Relaxed surfaces of Te5Ca7Sb4Cd4 (R-3m)

Miller indices refer to the conventional cell with roughly a = 4.5 Å, c = 100.5 Å. A slab's termination, or an adsorbate's site, needn't be the most stable one. Unless it was free, the lattice is the bulk crystal's, which may come from another functional.

A (1 0 -1 16) slab (28 Ca, 16 Cd, 16 Sb and 20 Te atoms), relaxed in r2SCAN+rVV10:
80
Lattice="4.5839 0 0 0 39.4412 0 0 0 27.3648" pbc="T T F"
Sb 2.292 11.496 7.868
Sb 0 33.422 7.933
Cd 0 9.905 7.996
Cd 2.292 31.829 8.06
Ca 0 13.734 8.416
Te 2.292 15.943 8.444
Ca 2.292 35.659 8.48
Te 0 37.871 8.511
Te 2.292 20.326 8.736
Te 0 2.808 8.811
Sb 0 7.193 8.756
Ca 0 18.114 8.826
Sb 2.292 29.119 8.823
Ca 2.292 0.595 8.896
Te 2.292 24.722 8.892
Ca 0 22.505 9.023
Ca 2.292 4.967 9.067
Ca 0 26.891 9.137
Cd 2.292 8.607 9.703
Cd 0 30.534 9.769
Cd 2.292 11.879 10.711
Cd 0 33.812 10.776
Sb 0 13.474 11.504
Ca 2.292 15.72 11.643
Sb 2.292 35.41 11.567
Ca 0 37.657 11.709
Te 0 17.942 11.925
Ca 2.292 20.167 11.932
Te 2.292 0.442 11.994
Ca 0 2.673 12.005
Te 0 22.397 12.111
Ca 2.292 24.63 12.085
Te 2.292 4.915 12.169
Ca 0 7.154 12.165
Te 0 26.862 12.237
Ca 2.292 29.095 12.232
Sb 2.292 9.397 12.411
Sb 0 31.334 12.474
Cd 0 10.971 12.994
Cd 2.292 32.908 13.057
Cd 0 14.01 14.308
Cd 2.292 35.946 14.371
Sb 2.292 15.583 14.891
Sb 0 37.521 14.954
Ca 0 17.822 15.133
Te 2.292 20.055 15.128
Ca 2.292 0.323 15.2
Te 0 2.561 15.195
Ca 0 22.287 15.28
Te 2.292 24.521 15.254
Ca 2.292 4.803 15.36
Te 0 7.034 15.37
Ca 0 26.751 15.433
Te 2.292 28.976 15.439
Ca 2.292 9.261 15.655
Ca 0 31.198 15.722
Sb 0 11.507 15.798
Sb 2.292 33.443 15.861
Cd 2.292 13.105 16.589
Cd 0 35.039 16.654
Cd 2.292 16.384 17.595
Cd 0 38.311 17.661
Ca 2.292 20.027 18.228
Ca 0 2.51 18.298
Ca 2.292 24.413 18.342
Ca 0 6.882 18.469
Sb 0 17.798 18.542
Te 0 22.196 18.473
Ca 2.292 28.803 18.539
Sb 2.292 0.284 18.608
Te 2.292 4.668 18.554
Te 0 26.592 18.629
Te 2.292 9.047 18.854
Ca 0 11.258 18.885
Te 0 30.975 18.921
Ca 2.292 33.184 18.948
Cd 0 15.088 19.305
Sb 2.292 13.495 19.431
Cd 2.292 37.013 19.368
Sb 0 35.421 19.497

A (0001) slab (7 Ca, 4 Cd, 4 Sb and 5 Te atoms), relaxed in r2SCAN+rVV10 with the first 14 atoms held:
20
Lattice="4.5839 0 0 -2.292 3.9698 0 0 0 46.378" pbc="T T F"
Te 0 0 12.172
Ca 0 2.647 13.97
Te 2.292 1.323 15.77
Ca 0 0 17.569
Te 0 2.647 19.368
Ca 2.292 1.323 21.16
Sb 0 0 22.974
Cd 0 2.647 24.029
Cd 0 0 25.948
Sb 0 2.647 27.004
Ca 2.292 1.323 28.817
Te 0 0 30.61
Ca 0 2.647 32.408
Te 2.292 1.323 34.206
Cd 0 0 7.796
Sb 0 2.647 8.456
Ca 2.292 1.323 10.38
Ca 0 0 35.999
Sb 0 2.647 37.923
Cd 2.292 1.323 38.584

A (1 0 -1 22) slab (28 Ca, 16 Cd, 16 Sb and 20 Te atoms), relaxed in r2SCAN+rVV10 with the first 40 atoms held:
80
Lattice="4.5839 0 0 0 44.2136 0 0 0 25.5029" pbc="T T F"
Sb 2.292 13.913 10.498
Ca 0 11.677 10.696
Sb 2.292 33.794 10.687
Cd 0 15.579 10.799
Te 2.292 9.456 10.88
Ca 0 31.558 10.885
Cd 0 35.46 10.988
Ca 0 7.231 11.069
Te 2.292 29.338 11.069
Te 2.292 5.006 11.258
Ca 0 27.113 11.258
Ca 0 2.78 11.446
Te 2.292 24.888 11.446
Cd 0 18.766 11.527
Te 2.292 0.555 11.635
Ca 0 22.667 11.63
Cd 0 38.647 11.716
Sb 2.292 20.431 11.828
Ca 0 42.548 11.819
Sb 2.292 40.312 12.017
Sb 0 16.527 13.486
Ca 2.292 14.291 13.684
Sb 0 36.408 13.675
Cd 2.292 18.193 13.787
Te 0 12.07 13.868
Ca 2.292 34.172 13.873
Cd 2.292 38.074 13.976
Ca 2.292 9.845 14.057
Te 0 31.951 14.057
Te 0 7.62 14.245
Ca 2.292 29.727 14.245
Ca 2.292 5.394 14.434
Te 0 27.502 14.434
Cd 2.292 21.38 14.515
Te 0 3.169 14.622
Ca 2.292 25.281 14.618
Cd 2.292 41.26 14.704
Ca 2.292 0.949 14.807
Sb 0 23.045 14.816
Sb 0 42.926 15.005
Sb 0 11.235 7.313
Sb 0 31.115 7.5
Ca 2.292 9.065 7.791
Te 0 6.841 7.874
Cd 2.292 12.515 8.006
Ca 2.292 28.957 7.982
Te 0 26.716 8.064
Te 0 2.443 8.235
Ca 2.292 4.701 8.201
Cd 2.292 32.396 8.198
Te 0 22.323 8.425
Ca 2.292 24.593 8.382
Ca 2.292 0.298 8.569
Te 0 42.234 8.608
Sb 0 17.876 8.699
Ca 2.292 20.199 8.742
Cd 2.292 16.301 8.904
Sb 0 37.764 8.887
Ca 2.292 40.099 8.93
Cd 2.292 36.191 9.096
Cd 0 20.648 16.407
Ca 0 16.741 16.573
Sb 2.292 19.075 16.616
Cd 0 40.538 16.599
Ca 0 36.641 16.761
Sb 2.292 38.964 16.804
Ca 0 12.328 16.933
Te 2.292 14.606 16.895
Ca 0 32.246 17.121
Te 2.292 34.516 17.078
Ca 0 7.925 17.302
Te 2.292 10.183 17.268
Cd 0 24.443 17.305
Te 2.292 30.124 17.439
Cd 0 0.111 17.497
Ca 0 27.882 17.521
Te 2.292 5.784 17.629
Ca 0 3.561 17.712
Sb 2.292 25.725 18.003
Sb 2.292 1.39 18.19

A (1 0 -1 10) slab (42 Ca, 24 Cd, 24 Sb and 30 Te atoms), relaxed in r2SCAN+rVV10 with the first 44 atoms held:
120
Lattice="9.1678 0 0 0 35.8113 0 0 0 26.0865" pbc="T T F"
Te 2.292 1.467 11.199
Te 6.876 1.467 11.199
Ca 0 19.373 11.199
Ca 4.584 19.373 11.199
Ca 0 3.628 11.764
Ca 4.584 3.628 11.764
Te 2.292 21.533 11.764
Te 6.876 21.533 11.764
Cd 2.292 28.625 11.792
Cd 6.876 28.625 11.792
Te 2.292 5.788 12.329
Te 6.876 5.788 12.329
Ca 0 23.687 12.331
Ca 4.584 23.687 12.331
Cd 2.292 12.881 12.356
Cd 6.876 12.881 12.356
Sb 0 30.095 12.631
Sb 4.584 30.095 12.631
Ca 0 7.943 12.896
Ca 4.584 7.943 12.896
Sb 2.292 25.861 12.891
Sb 6.876 25.861 12.891
Sb 0 14.35 13.196
Sb 4.584 14.35 13.196
Ca 2.292 32.269 13.191
Ca 6.876 32.269 13.191
Sb 2.292 10.117 13.455
Sb 6.876 10.117 13.455
Cd 0 27.331 13.73
Cd 4.584 27.331 13.73
Ca 2.292 16.525 13.755
Ca 6.876 16.525 13.755
Te 0 34.424 13.758
Te 4.584 34.424 13.758
Ca 2.292 0.773 14.323
Ca 6.876 0.773 14.323
Cd 0 11.587 14.295
Cd 4.584 11.587 14.295
Te 0 18.679 14.323
Te 4.584 18.679 14.323
Te 0 2.934 14.888
Te 4.584 2.934 14.888
Ca 2.292 20.839 14.888
Ca 6.876 20.839 14.888
Te 0.005 0.338 7.48
Ca 2.29 18.457 7.867
Te 4.593 20.192 8.103
Te 9.159 20.197 8.112
Ca 2.015 2.389 8.281
Ca 7.152 2.381 8.279
Te 4.588 4.239 8.553
Cd 4.59 27.177 8.644
Cd 9.163 27.173 8.623
Te 9.161 4.605 8.68
Ca 2.297 22.235 8.737
Ca 6.872 22.169 8.725
Sb 4.594 24.402 8.948
Sb 9.159 24.4 8.909
Sb 2.288 28.728 8.887
Sb 6.881 28.741 8.886
Cd 0.047 11.385 9.172
Cd 4.537 11.427 9.169
Ca 2.367 6.481 9.331
Ca 6.798 6.496 9.309
Sb 6.883 12.893 9.419
Sb 2.283 13.016 9.425
Sb 9.165 8.613 9.457
Sb 4.586 8.659 9.482
Ca 4.583 30.826 9.617
Ca 0.002 30.861 9.617
Cd 2.282 25.612 10.079
Cd 6.887 25.612 10.087
Te 2.329 32.981 10.087
Te 6.84 32.979 10.084
Ca 4.685 15.018 10.221
Ca 9.066 15.022 10.223
Ca 9.166 35.105 10.401
Te 2.292 17.133 10.585
Cd 2.271 9.81 10.675
Cd 6.897 9.879 10.654
Te 6.876 17.196 10.67
Ca 4.587 35.014 10.78
Ca 6.873 5.197 15.308
Te 9.166 23.017 15.418
Cd 0.025 30.339 15.433
Cd 4.565 30.389 15.412
Te 4.585 23.079 15.501
Ca 2.293 5.106 15.686
Ca 2.189 25.19 15.864
Ca 6.978 25.196 15.866
Te 4.62 7.232 16.003
Te 9.131 7.229 15.998
Cd 4.594 14.596 16.008
Cd 9.157 14.6 15.999
Ca 2.291 9.347 16.472
Ca 6.875 9.387 16.467
Sb 2.297 31.599 16.63
Sb 6.877 31.552 16.603
Sb 4.575 27.19 16.666
Sb 0.008 27.326 16.665
Ca 4.663 33.722 16.784
Ca 9.094 33.723 16.75
Cd 2.344 28.827 16.917
Cd 6.825 28.784 16.919
Sb 2.282 15.817 17.133
Sb 0.009 11.469 17.202
Sb 4.574 11.482 17.199
Sb 6.885 15.799 17.184
Ca 4.582 17.974 17.348
Cd 2.286 13.046 17.445
Ca 0.002 18.041 17.36
Te 2.295 35.607 17.406
Te 6.873 0.161 17.533
Cd 6.881 13.022 17.462
Ca 0.276 2.012 17.806
Ca 4.307 2.018 17.807
Te 2.283 20.017 17.982
Te 6.885 20.013 17.975
Ca 4.585 21.753 18.218
Te 2.288 4.062 18.607
